Relaxed point defects in NbHf2N3O2 (Cmcm)

Each is one defect in a periodic cell, named by the atoms that it adds and removes. Nearby atoms may have rearranged, and its site needn't be the most stable one. Unless it was free, the lattice is the bulk crystal's, which may come from another functional.

Al in place of one Hf atom (AlHf19N30Nb10O20, charge -1), loosely relaxed in r2SCAN:
80
Lattice="0 0 -10.2818 0 10.3555 0 10.1396 5.1777 0" pbc="T T T"
Hf 2.019 3.7 -9.626
Hf 6.082 3.684 -9.624
Hf 0.002 8.877 -9.609
Hf 4.059 8.864 -9.625
Hf 8.123 8.877 -9.626
N 0.003 3.14 -9.472
N 4.056 3.128 -9.487
N 2.033 8.309 -9.479
N 6.089 8.307 -9.484
N 8.115 13.485 -9.479
O 6.094 5.649 -9.072
O 2.025 5.662 -9.067
O 4.049 10.827 -9.072
O 8.12 10.839 -9.065
O 0.004 0.469 -9.02
Nb 0.012 2.088 -7.662
Nb 4.052 2.071 -7.713
N 2.036 2.604 -7.715
Nb 6.116 7.249 -7.713
Nb 2.038 7.26 -7.703
N 0.002 7.812 -7.694
N 4.059 7.781 -7.711
N 8.108 7.782 -7.715
Nb 8.133 12.436 -7.705
N 6.084 12.958 -7.712
O 6.095 5.64 -6.37
O 2.03 5.656 -6.356
O 4.056 10.818 -6.369
O 8.125 10.832 -6.355
O 0 0.565 -6.238
N 0.001 3.162 -5.956
N 4.043 3.118 -5.937
N 2.03 8.326 -5.939
N 6.101 8.295 -5.937
N 8.115 13.502 -5.94
Hf 2 3.673 -5.788
Hf 6.073 3.677 -5.809
Hf 0.001 8.942 -5.778
Hf 4.068 8.857 -5.809
Hf 8.141 8.852 -5.787
Hf 6.142 6.647 -4.479
Al 10.137 6.63 -4.503
Hf 2.026 6.668 -4.48
Hf 4 11.824 -4.478
Hf 8.116 11.846 -4.479
N 1.944 1.986 -4.358
N 8.199 7.16 -4.356
N 4.066 7.199 -4.345
N 0 7.276 -4.347
N 6.073 12.378 -4.345
O 2.001 4.694 -3.922
O 6.069 4.686 -3.927
O 4.06 9.863 -3.927
O 8.123 9.871 -3.921
O 0.001 9.98 -3.896
N 0.002 2.527 -2.583
N 4.035 2.555 -2.592
Nb 1.948 3.066 -2.599
N 6.111 7.733 -2.594
N 2.029 7.769 -2.581
Nb 8.153 8.242 -2.599
Nb 4.055 8.261 -2.587
N 8.115 12.943 -2.581
Nb 6.048 13.439 -2.587
Nb 10.123 13.535 -2.6
O 2 4.701 -1.223
O 6.076 4.695 -1.224
O -0.001 9.895 -1.188
O 4.065 9.872 -1.224
O 8.144 9.877 -1.222
N 2.023 2.044 -0.803
N 4.06 7.214 -0.816
N 8.116 7.222 -0.8
N 0.001 7.25 -0.821
N 6.082 12.392 -0.815
Hf 0 1.491 -0.652
Hf 2.016 6.665 -0.682
Hf 6.097 6.659 -0.677
Hf 4.047 11.839 -0.679
Hf 8.129 11.842 -0.684

Al in place of one Hf atom (AlHf19N30Nb10O20, charge +1), loosely relaxed in r2SCAN:
80
Lattice="0 0 -10.2818 0 10.3555 0 10.1396 5.1777 0" pbc="T T T"
Hf 2.021 3.713 -9.554
Hf 6.08 3.689 -9.6
Hf 4.074 8.872 -9.61
Hf 8.154 8.888 -9.647
Hf 10.139 14.015 -9.609
N 0.004 3.121 -9.458
N 2.044 8.322 -9.47
N 6.122 8.295 -9.517
N 8.107 13.484 -9.461
N 4.053 3.142 -9.446
O 0.022 0.463 -9.062
O 6.124 5.663 -9.072
O 8.127 10.821 -9.063
O 2.036 5.679 -9.044
O 4.068 10.83 -9.041
Nb 4.062 2.075 -7.678
N 2.016 2.613 -7.679
Nb 2.051 7.268 -7.695
Nb 6.126 7.259 -7.713
N 0.003 7.78 -7.704
N 4.081 7.8 -7.711
N 8.106 7.806 -7.717
Nb 8.13 12.428 -7.705
N 6.066 12.958 -7.692
Nb 0.005 2.091 -7.645
O 6.087 5.644 -6.365
O 1.998 5.66 -6.35
O 8.129 10.823 -6.361
O 10.019 5.687 -6.285
O 4.055 10.837 -6.335
N 4.017 3.118 -5.897
N 2.035 8.335 -5.942
N 6.1 8.296 -5.93
N 10.118 8.276 -5.925
N 8.1 13.483 -5.948
Hf 1.978 3.692 -5.775
Hf 6.067 3.67 -5.794
Hf 4.067 8.881 -5.802
Hf 8.133 8.875 -5.799
Hf 10.126 14.06 -5.796
Al 9.838 6.472 -4.612
Hf 6.061 6.635 -4.523
Hf 2.023 6.669 -4.487
Hf 8.108 11.848 -4.49
Hf 4.017 11.851 -4.442
N 1.964 1.994 -4.257
N 4.053 7.229 -4.314
N 8.126 7.183 -4.252
N 6.081 12.39 -4.326
N 10.137 12.428 -4.339
O 2.057 4.732 -3.915
O 6.064 4.7 -3.918
O 4.049 9.886 -3.91
O 8.093 9.893 -3.939
O 9.973 15.091 -3.947
N 0.77 2.167 -3.354
N 1.998 7.791 -2.567
N 6.032 7.846 -2.574
Nb 3.931 8.32 -2.568
Nb 7.843 8.325 -2.622
N 8.108 12.933 -2.568
Nb 6.125 13.469 -2.565
Nb 10.099 13.519 -2.601
N 4.1 2.573 -2.543
Nb 2.193 3.194 -2.492
O 2.012 4.738 -1.175
O 6.103 4.709 -1.211
O 0.041 9.874 -1.205
O 4.018 9.896 -1.202
O 8.128 9.899 -1.228
N 8.231 7.233 -0.983
N 2.016 2.1 -0.764
N 4.072 7.215 -0.823
N 6.085 12.402 -0.79
N 10.136 12.423 -0.808
Hf 8.122 11.842 -0.66
Hf 0.07 1.417 -0.568
Hf 2.017 6.69 -0.638
Hf 6.09 6.66 -0.643
Hf 4.065 11.853 -0.618

Al in place of one Hf atom (AlHf19N30Nb10O20, charge +3), loosely relaxed in r2SCAN:
80
Lattice="0 0 -10.2818 0 10.3555 0 10.1396 5.1777 0" pbc="T T T"
Hf 1.992 3.711 -9.632
Hf 6.031 3.7 -9.621
Hf 0.016 8.854 -9.622
Hf 4.064 8.873 -9.606
Hf 8.089 8.91 -9.551
N 4.01 3.119 -9.489
N 2.042 8.297 -9.477
N 6.082 8.295 -9.483
N 10.114 8.316 -9.467
N 8.094 13.537 -9.48
O 2.021 5.652 -9.073
O 6.091 5.662 -9.073
O 10.116 5.656 -9.067
O 4.021 10.83 -9.073
O 8.131 10.873 -9.063
Nb 0.016 2.078 -7.682
Nb 4.034 2.072 -7.711
N 1.985 2.608 -7.706
Nb 2.017 7.233 -7.723
Nb 6.086 7.218 -7.713
N 0.002 7.768 -7.731
N 4.095 7.784 -7.694
N 8.093 7.827 -7.717
Nb 8.088 12.47 -7.742
N 6.049 12.953 -7.726
O 0.11 0.442 -6.377
O 1.961 5.617 -6.367
O 6.031 5.619 -6.375
O 4.054 10.807 -6.37
O 8.094 10.851 -6.398
N 2.035 8.279 -5.954
N 8.094 13.472 -5.951
N 4.016 3.104 -5.937
N 10.079 8.215 -5.888
Hf 8.127 8.973 -5.92
Hf 1.978 3.666 -5.787
Hf 6.054 3.664 -5.815
N 6.156 8.226 -5.832
Hf 4.047 8.855 -5.824
Hf 10.134 14.004 -5.829
Al 0.414 1.165 -4.755
Hf 1.966 6.623 -4.509
Hf 5.86 6.608 -4.494
Hf 4.055 11.792 -4.502
Hf 8.092 11.848 -4.482
N 2.003 1.971 -4.282
N 3.987 7.155 -4.347
N 6.068 12.387 -4.322
N 10.108 12.415 -4.338
O 8.089 9.83 -3.982
O 0.138 9.905 -3.983
O 1.978 4.676 -3.934
O 6.133 4.684 -3.934
O 4.058 9.842 -3.932
N 9.321 7.318 -3.654
N 6.077 7.681 -2.67
N 9.903 7.941 -2.739
N 4.054 2.624 -2.581
Nb 2.189 3.111 -2.593
N 2.013 7.773 -2.587
Nb 0.011 8.347 -2.6
Nb 3.952 8.293 -2.552
N 8.109 12.962 -2.579
Nb 6.148 13.479 -2.577
Nb 7.859 8.495 -2.43
O 2.002 4.703 -1.222
O 6.079 4.713 -1.222
O 4.054 9.873 -1.229
O 7.911 9.978 -1.185
O 10.098 15.086 -1.231
N 1.953 2.038 -0.886
N 4.06 7.225 -0.832
N 8.118 7.297 -0.831
N 6.054 12.422 -0.812
N 10.138 12.438 -0.825
Hf 6.078 6.649 -0.663
Hf 2.012 6.654 -0.668
Hf 4.039 11.831 -0.643
Hf 8.1 11.93 -0.634
Hf 10.11 6.628 -0.547

Al in place of one Hf atom (AlHf19N30Nb10O20, charge +2, atomic moments summing to 0.7 μB), loosely relaxed in r2SCAN:
80
Lattice="0 0 -10.2818 0 10.3555 0 10.1396 5.1777 0" pbc="T T T"
Hf 2.015 3.716 -9.57
Hf 6.073 3.694 -9.594
Hf 4.072 8.876 -9.604
Hf 8.145 8.894 -9.626
Hf 10.133 14.009 -9.602
N 4.041 3.133 -9.462
N 2.042 8.321 -9.467
N 6.118 8.299 -9.504
N 8.101 13.486 -9.459
N -0.001 3.123 -9.446
O 6.107 5.665 -9.064
O 8.12 10.825 -9.054
O 0.011 0.455 -9.031
O 1.994 5.673 -9.05
O 4.045 10.837 -9.047
Nb 4.067 2.076 -7.686
N 2.018 2.625 -7.69
Nb 2.052 7.27 -7.702
Nb 6.122 7.264 -7.7
N 4.078 7.8 -7.706
N 8.109 7.809 -7.702
Nb 8.125 12.428 -7.703
N 10.138 12.95 -7.706
N 6.06 12.969 -7.695
Nb 10.135 7.272 -7.629
O 2.027 5.66 -6.356
O 6.095 5.656 -6.355
O 8.129 10.822 -6.353
O 9.992 5.669 -6.294
O 4.104 10.837 -6.341
N 8.097 13.477 -5.951
N 4.025 3.125 -5.899
N 2.03 8.324 -5.939
N 6.1 8.3 -5.918
N 10.126 8.267 -5.906
Hf 1.992 3.719 -5.829
Hf 6.075 3.689 -5.799
Hf 4.063 8.877 -5.802
Hf 8.134 8.882 -5.784
Hf 10.123 14.039 -5.802
Al 9.736 6.407 -4.644
Hf 6.049 6.642 -4.507
Hf 2.014 6.669 -4.482
Hf 4.112 11.845 -4.467
Hf 8.119 11.846 -4.491
N 2.023 2.025 -4.297
N 4.045 7.229 -4.307
N 6.097 12.402 -4.322
N 10.138 12.428 -4.332
N 8.12 7.202 -4.215
O 1.968 4.708 -3.923
O 6.069 4.706 -3.915
O 4.019 9.897 -3.911
O 8.102 9.899 -3.923
O 9.921 15.073 -3.947
N 0.918 1.998 -3.531
N 1.99 7.79 -2.564
N 6.011 7.855 -2.562
Nb 3.925 8.328 -2.56
Nb 7.814 8.352 -2.592
N 8.108 12.938 -2.561
Nb 10.112 13.519 -2.587
N 4.108 2.58 -2.548
Nb 2.268 3.218 -2.512
Nb 6.173 13.488 -2.542
O 2.131 4.745 -1.192
O 6.11 4.715 -1.207
O 0.038 9.884 -1.202
O 4.014 9.9 -1.202
O 8.116 9.903 -1.212
N 8.22 7.24 -0.972
N 1.972 2.102 -0.834
N 4.066 7.227 -0.815
N 6.077 12.403 -0.792
N 10.132 12.421 -0.806
Hf 2.02 6.692 -0.633
Hf 6.078 6.664 -0.627
Hf 8.116 11.844 -0.645
Hf 4.057 11.851 -0.62
Hf 0.035 1.413 -0.508
